Relaxed structures: Pnma BaSi2O5(100) on C2/c Y2SiO5(11-1)

2 cells of BaSi2O5(100) on 1 of Y2SiO5(11-1), with [010] along [1-10]; the film is strained by +4.6% and +3.4% in the plane and −2.9% along its normal. The learned potential PET-MAD placed the film on the substrate, for up to three pairs of terminations. DFT then relaxed up to 6 Å on each side of the interface, with the rest of the substrate held and the rest of the film rigid, and the same atoms of each slab alone.

The interface (12 Ba, 140 O, 40 Si and 32 Y atoms), relaxed in r2SCAN+rVV10:
224
Lattice="7.9476 0 0 -0.1044 9.5448 0 0 0 56" pbc="T T F"
O 3.548 8.671 7.557
O 0.922 3.661 7.729
Y 4.084 6.621 7.877
O 2.619 1.518 8.333
O 5.452 4.922 8.35
Y 1.409 8.827 8.421
Si 1.235 2.329 8.578
O 0.156 1.09 8.656
O 2.191 6.558 8.76
Y 4.394 0.55 9.134
Y 0.463 5.214 9.191
O 7.532 7.509 9.191
O 5.329 2.5 9.7
O 4.872 7.447 9.706
Si 5.303 4.134 9.754
O 1.173 2.959 10.122
Si 6.354 7.928 10.242
O 2.545 8.983 10.255
O 6.093 9.52 10.466
O 6.704 4.426 10.61
O 3.997 4.655 10.597
Y 7.222 1.972 11.017
Y 3.17 6.748 11.114
O 1.357 5.557 11.275
Si 2.288 0.057 11.739
O 6.557 7.28 11.719
O 0.717 0.311 11.906
O 3.171 1.407 11.906
Y 2.388 3.555 11.857
Y 7.481 5.396 12.525
O 2.825 8.429 12.666
O 0.404 3.325 12.79
O 6.283 1.477 13.025
O 3.729 5.921 13.188
Y 7.011 8.903 13.268
Y 4.277 1.236 13.902
O 3.505 3.375 13.872
O 5.938 4.474 13.876
O 0.182 7.056 13.983
Si 4.364 4.738 14.115
O 5.174 8.804 14.479
Y 7.342 2.803 14.671
Y 3.345 7.6 14.727
O 2.602 0.195 15.033
O 7.853 0.328 15.195
O 0.321 4.816 15.383
Si 0.208 6.441 15.49
O 4.047 5.287 15.632
O 5.449 1.877 15.749
Si 1.341 0.723 15.891
O 1.228 2.347 15.998
O 1.644 6.836 16.186
O 6.895 6.968 16.348
Y 2.155 4.36 16.711
Y 6.048 9.109 16.654
O 4.218 7.904 16.902
Si 5.132 2.426 17.266
O 1.367 0.107 17.398
O 3.558 2.689 17.505
O 5.992 3.788 17.509
Y 5.219 5.928 17.479
Y 2.381 7.805 18.113
O 5.768 1.242 18.193
O 3.214 5.686 18.356
O 1.163 3.862 18.616
O 6.556 8.306 18.779
Y 1.995 1.744 18.859
Y 7.105 3.621 19.493
O 6.333 5.761 19.463
O 0.818 6.859 19.467
O 3.01 9.441 19.574
Si 7.192 7.123 19.706
O 0.159 1.645 20.07
Y 6.276 0.44 20.318
Y 2.222 5.189 20.262
O 5.43 2.58 20.624
O 2.732 2.713 20.786
O 3.148 7.202 20.974
Si 3.036 8.826 21.081
O 6.875 7.672 21.223
O 0.329 4.262 21.34
Si 4.168 3.108 21.482
O 4.056 4.732 21.589
O 4.472 9.221 21.777
O 1.775 9.353 21.939
Y 1.032 1.949 22.245
Y 4.982 6.745 22.302
O 7.15 0.744 22.493
Si 0.012 4.811 22.857
O 4.194 2.493 22.989
O 6.386 5.075 23.096
O 0.871 6.173 23.1
Y 0.099 8.313 23.07
Y 5.313 0.645 23.704
O 0.648 3.628 23.784
O 6.041 8.072 23.947
O 3.939 6.247 24.156
O 1.572 1.079 24.328
Y 4.821 4.164 24.403
O 1.224 8.096 25.045
Y 2.004 5.966 25.097
O 3.669 9.238 25.094
O 5.676 2.259 25.293
Si 2.081 9.448 25.293
O 3.055 4.025 25.66
Y 1.302 2.731 25.841
Y 5.087 7.632 25.956
O 5.66 5.283 26.182
O 6.371 0.019 26.531
O 0.424 4.869 26.639
Si 6.047 1.602 26.729
O 1.831 0.501 26.781
O 3.153 6.634 26.829
O 7.484 2.201 27.22
Si 6.945 5.44 27.177
O 6.962 7.029 27.553
Y 4.028 4.237 27.835
O 4.927 1.94 27.882
O 2.308 2.961 27.934
Y -0.002 9.052 28.087
O 4.314 8.449 28.218
Si 3.16 7.304 28.327
O 6.457 4.569 28.482
Y 2.973 0.854 28.73
O 1.815 8.103 28.742
Y 0.478 3.322 28.885
O 3.568 5.997 29.214
O 0.795 1.244 29.424
O 3.859 3.309 30.228
Ba 5.877 6.39 30.269
Ba 6.024 1.554 30.464
O 7.28 8.665 30.543
O 3.899 0.146 30.755
O 7.752 4.131 30.872
Si 3.533 3.595 31.755
O 1.794 8.243 31.771
Si 0.186 8.356 31.862
Si 3.285 8.82 31.975
O 1.99 3.421 32.302
Si 0.375 3.649 32.266
O 4.04 5.049 32.293
O 7.635 6.877 32.38
O 4.288 7.568 32.351
O 7.575 2.23 32.587
O 4.423 2.5 32.609
O -0.084 9.31 33.173
O 3.377 0.17 33.367
Si 4.217 6.266 33.379
O 0.013 4.601 33.545
Si 7.448 1.162 33.821
Si 4.272 1.457 33.849
Si 7.383 6.125 33.804
O 5.746 6.059 33.983
O 5.831 0.962 34.104
O 3.209 6.385 34.589
O 0.268 1.605 35.125
O 0.057 6.718 35.126
O 3.658 2.036 35.179
Ba 1.859 3.955 35.561
Ba 1.807 8.727 35.561
Ba 5.851 2.053 36.739
Ba 5.798 6.825 36.739
O 7.549 4.142 37.245
O 4.081 4.166 37.225
O 4.029 8.938 37.225
O 7.497 8.914 37.245
O 1.899 0.331 38.328
O 1.847 5.104 38.328
Si 0.255 4.732 38.556
Si 3.44 4.73 38.552
Si 0.203 9.505 38.556
Si 3.388 9.502 38.552
O 7.481 1.343 39.002
O 4.239 1.355 38.993
O 4.187 6.128 38.993
O 7.429 6.115 39.002
O 0.24 3.74 39.866
O 3.483 3.73 39.856
O 0.188 8.512 39.866
O 3.431 8.502 39.856
Si 4.256 2.347 40.304
Si 7.441 2.342 40.308
Si 4.204 7.119 40.304
Si 7.388 7.115 40.308
O 5.848 2.716 40.535
O 5.796 7.488 40.535
O 0.135 1.778 41.632
O 3.599 1.759 41.614
O 0.083 6.55 41.632
O 3.547 6.531 41.614
Ba 1.852 4.434 42.119
Ba 1.799 9.206 42.119
Ba 5.859 1.568 43.302
Ba 5.807 6.34 43.302
O 4.111 4.249 43.806
O 7.579 4.23 43.788
O 4.059 9.022 43.806
O 7.526 9.002 43.788
O 1.87 3.373 44.955
O 1.818 8.146 44.955
Si 0.252 3.671 45.122
Si 3.484 3.682 45.132
Si 0.2 8.444 45.122
Si 3.432 8.454 45.132
O 4.217 2.281 45.572
O 7.498 2.254 45.556
O 7.446 7.027 45.556
O 4.165 7.054 45.572
O 0.12 4.64 46.443
O 0.068 9.412 46.443
O 3.573 4.657 46.45
O 3.521 9.429 46.45
Si 4.286 1.333 46.926
Si 7.448 1.313 46.914
Si 4.234 6.105 46.926
Si 7.396 6.085 46.914
O 5.866 1.035 47.164
O 5.814 5.808 47.164
O 0.336 1.836 48.141
O 0.284 6.609 48.141
O 3.447 1.847 48.155
O 3.395 6.62 48.155
Ba 1.866 3.889 48.399
Ba 1.814 8.662 48.399

The strained slab of Pnma BaSi2O5(100) alone (12 Ba, 60 O and 24 Si atoms), relaxed in r2SCAN+rVV10:
96
Lattice="7.9476 0 0 -0.1044 9.5448 0 0 0 32" pbc="T T F"
Ba 5.848 1.523 7.043
Ba 5.796 6.296 7.044
O 4.268 4.234 7.292
O 7.367 4.239 7.289
O 4.215 9.006 7.292
O 7.314 9.012 7.29
O 1.845 3.431 8.259
O 1.792 8.204 8.259
Si 0.264 3.723 8.516
Si 3.427 3.707 8.518
Si 0.212 8.496 8.516
Si 3.375 8.48 8.518
O 4.096 2.259 8.982
O 7.561 2.27 8.987
O 4.044 7.031 8.982
O 7.509 7.042 8.987
O 3.482 4.642 9.879
O 0.189 4.663 9.874
O 0.137 9.436 9.874
O 3.43 9.414 9.879
Si 4.226 1.294 10.307
Si 7.464 1.298 10.308
Si 4.174 6.066 10.307
Si 7.411 6.07 10.308
O 5.845 1.003 10.47
O 5.793 5.776 10.47
O 0.139 1.86 11.642
O 3.593 1.851 11.638
O 0.087 6.632 11.642
O 3.541 6.624 11.638
Ba 1.851 3.944 12.126
Ba 1.799 8.717 12.126
Ba 5.842 2.043 13.304
Ba 5.79 6.815 13.304
O 7.541 4.132 13.809
O 4.072 4.156 13.79
O 4.02 8.928 13.79
O 7.489 8.904 13.809
O 1.89 0.321 14.893
O 1.838 5.093 14.893
Si 0.247 4.722 15.121
Si 3.432 4.72 15.117
Si 0.195 9.494 15.121
Si 3.38 9.492 15.117
O 4.23 1.345 15.558
O 7.472 1.332 15.566
O 4.178 6.117 15.558
O 7.42 6.105 15.566
O 0.232 3.729 16.431
O 3.475 3.719 16.421
O 0.18 8.502 16.431
O 3.423 8.492 16.421
Si 4.248 2.336 16.869
Si 7.432 2.332 16.872
Si 4.196 7.109 16.869
Si 7.38 7.104 16.872
O 5.839 2.705 17.1
O 5.787 7.477 17.1
O 3.591 1.748 18.179
O 0.127 1.767 18.197
O 0.074 6.54 18.197
O 3.539 6.521 18.179
Ba 1.843 4.424 18.684
Ba 1.791 9.196 18.684
Ba 5.851 1.558 19.867
Ba 5.798 6.33 19.867
O 4.102 4.239 20.37
O 7.57 4.22 20.353
O 4.05 9.011 20.37
O 7.518 8.992 20.353
O 1.861 3.363 21.52
O 1.809 8.136 21.52
Si 0.243 3.661 21.687
Si 3.475 3.671 21.697
Si 0.191 8.434 21.687
Si 3.423 8.444 21.697
O 7.49 2.244 22.12
O 4.208 2.271 22.137
O 4.156 7.043 22.137
O 7.438 7.016 22.12
O 0.112 4.63 23.008
O 3.565 4.646 23.015
O 0.06 9.402 23.008
O 3.512 9.419 23.015
Si 4.277 1.323 23.491
Si 7.44 1.302 23.479
Si 4.225 6.095 23.491
Si 7.387 6.075 23.479
O 5.858 1.025 23.729
O 5.806 5.797 23.729
O 0.328 1.826 24.706
O 3.438 1.837 24.72
O 0.276 6.598 24.706
O 3.386 6.609 24.72
Ba 1.858 3.879 24.964
Ba 1.806 8.651 24.964
